Relaxed structures: P2/c MgWO4(010) on Pnma GeSe(100)

3 cells of MgWO4(010) on 4 of GeSe(100), with [100] along [001]; the film is strained by +2.9% and −1.9% in the plane and +0.0% along its normal. The learned potential PET-MAD placed the film on the substrate, for up to three pairs of terminations. DFT then relaxed up to 6 Å on each side of the interface, with the rest of the substrate held and the rest of the film rigid, and the same atoms of each slab alone.

The strained slab of P2/c MgWO4(010) alone (24 Mg, 96 O and 24 W atoms), relaxed in r2SCAN+rVV10:
144
Lattice="0 4.5711 0 -15.1417 0 0 0 0 34.56" pbc="T T F"
O -10.779 1.911 6.64
O -5.731 1.911 6.64
O -0.684 1.911 6.64
O -14.044 4.266 6.64
O -8.997 4.266 6.641
O -3.95 4.266 6.64
Mg -12.412 3.088 7.133
Mg -7.364 3.088 7.133
Mg -2.317 3.088 7.132
W -14.935 0.803 7.709
W -9.888 0.803 7.709
W -4.841 0.803 7.709
O -13.4 1.825 8.193
O -8.353 1.825 8.193
O -3.306 1.825 8.193
O -11.423 4.352 8.193
O -6.376 4.352 8.193
O -1.329 4.352 8.193
O -10.858 1.812 9.393
O -5.811 1.812 9.393
O -0.763 1.812 9.393
O -13.965 4.367 9.393
O -8.918 4.367 9.393
O -3.871 4.367 9.393
W -12.411 0.803 9.823
W -7.364 0.803 9.823
W -2.317 0.803 9.823
Mg -14.935 3.089 10.662
Mg -9.887 3.089 10.662
Mg -4.84 3.089 10.662
O -13.165 1.981 10.936
O -8.118 1.981 10.935
O -3.071 1.981 10.936
O -11.657 4.197 10.935
O -6.61 4.197 10.935
O -1.563 4.197 10.935
O -10.62 1.976 12.313
O -5.573 1.976 12.313
O -0.526 1.976 12.313
O -14.199 4.205 12.314
O -9.152 4.205 12.314
O -4.105 4.205 12.314
Mg -12.412 3.087 12.569
Mg -7.365 3.087 12.569
Mg -2.317 3.087 12.569
W -14.936 0.803 13.449
W -9.889 0.803 13.449
W -4.842 0.803 13.449
O -13.354 1.81 13.844
O -8.306 1.81 13.844
O -3.259 1.81 13.844
O -11.47 4.368 13.84
O -6.423 4.368 13.84
O -1.376 4.368 13.84
O -10.829 1.808 15.065
O -5.782 1.808 15.065
O -0.735 1.808 15.065
O -13.995 4.367 15.066
O -8.947 4.367 15.066
O -3.9 4.367 15.066
W -12.413 0.804 15.458
W -7.366 0.804 15.458
W -2.318 0.804 15.458
Mg -14.935 3.088 16.338
Mg -9.888 3.088 16.338
Mg -4.841 3.088 16.338
O -13.144 1.975 16.595
O -8.097 1.975 16.595
O -3.049 1.975 16.595
O -11.677 4.205 16.593
O -6.629 4.205 16.593
O -1.582 4.205 16.593
O -10.62 1.976 17.966
O -5.573 1.976 17.966
O -0.526 1.976 17.966
O -14.199 4.205 17.966
O -9.152 4.205 17.966
O -4.105 4.205 17.966
Mg -12.412 3.087 18.221
Mg -7.365 3.087 18.221
Mg -2.317 3.087 18.221
W -14.936 0.803 19.101
W -9.889 0.803 19.101
W -4.842 0.803 19.101
O -13.354 1.81 19.497
O -8.306 1.81 19.497
O -3.259 1.81 19.497
O -11.47 4.368 19.492
O -6.423 4.368 19.492
O -1.376 4.368 19.492
O -10.829 1.808 20.718
O -5.782 1.808 20.718
O -0.735 1.808 20.718
O -13.995 4.367 20.719
O -8.947 4.367 20.719
O -3.9 4.367 20.719
W -12.413 0.804 21.111
W -7.366 0.804 21.111
W -2.318 0.804 21.111
Mg -14.935 3.088 21.991
Mg -9.888 3.088 21.991
Mg -4.841 3.088 21.991
O -13.144 1.975 22.248
O -8.097 1.975 22.248
O -3.049 1.975 22.248
O -11.677 4.205 22.245
O -6.629 4.205 22.245
O -1.582 4.205 22.245
O -10.644 1.983 23.612
O -5.597 1.983 23.612
O -0.55 1.983 23.612
O -14.178 4.198 23.613
O -9.13 4.198 23.613
O -4.083 4.198 23.613
Mg -12.412 3.088 23.897
Mg -7.365 3.088 23.897
Mg -2.318 3.088 23.897
W -14.936 0.804 24.722
W -9.889 0.804 24.722
W -4.842 0.804 24.722
O -13.394 1.817 25.166
O -8.347 1.817 25.166
O -3.3 1.817 25.166
O -11.435 4.366 25.162
O -6.387 4.366 25.162
O -1.34 4.366 25.162
O -10.884 1.823 26.358
O -5.836 1.823 26.358
O -0.789 1.823 26.358
O -13.945 4.357 26.359
O -8.898 4.357 26.359
O -3.851 4.357 26.359
W -12.413 0.803 26.852
W -7.366 0.803 26.852
W -2.319 0.803 26.852
Mg -14.936 3.088 27.406
Mg -9.889 3.088 27.406
Mg -4.842 3.088 27.406
O -13.31 1.913 27.916
O -8.263 1.913 27.916
O -3.216 1.913 27.916
O -11.511 4.266 27.913
O -6.464 4.266 27.913
O -1.417 4.266 27.913
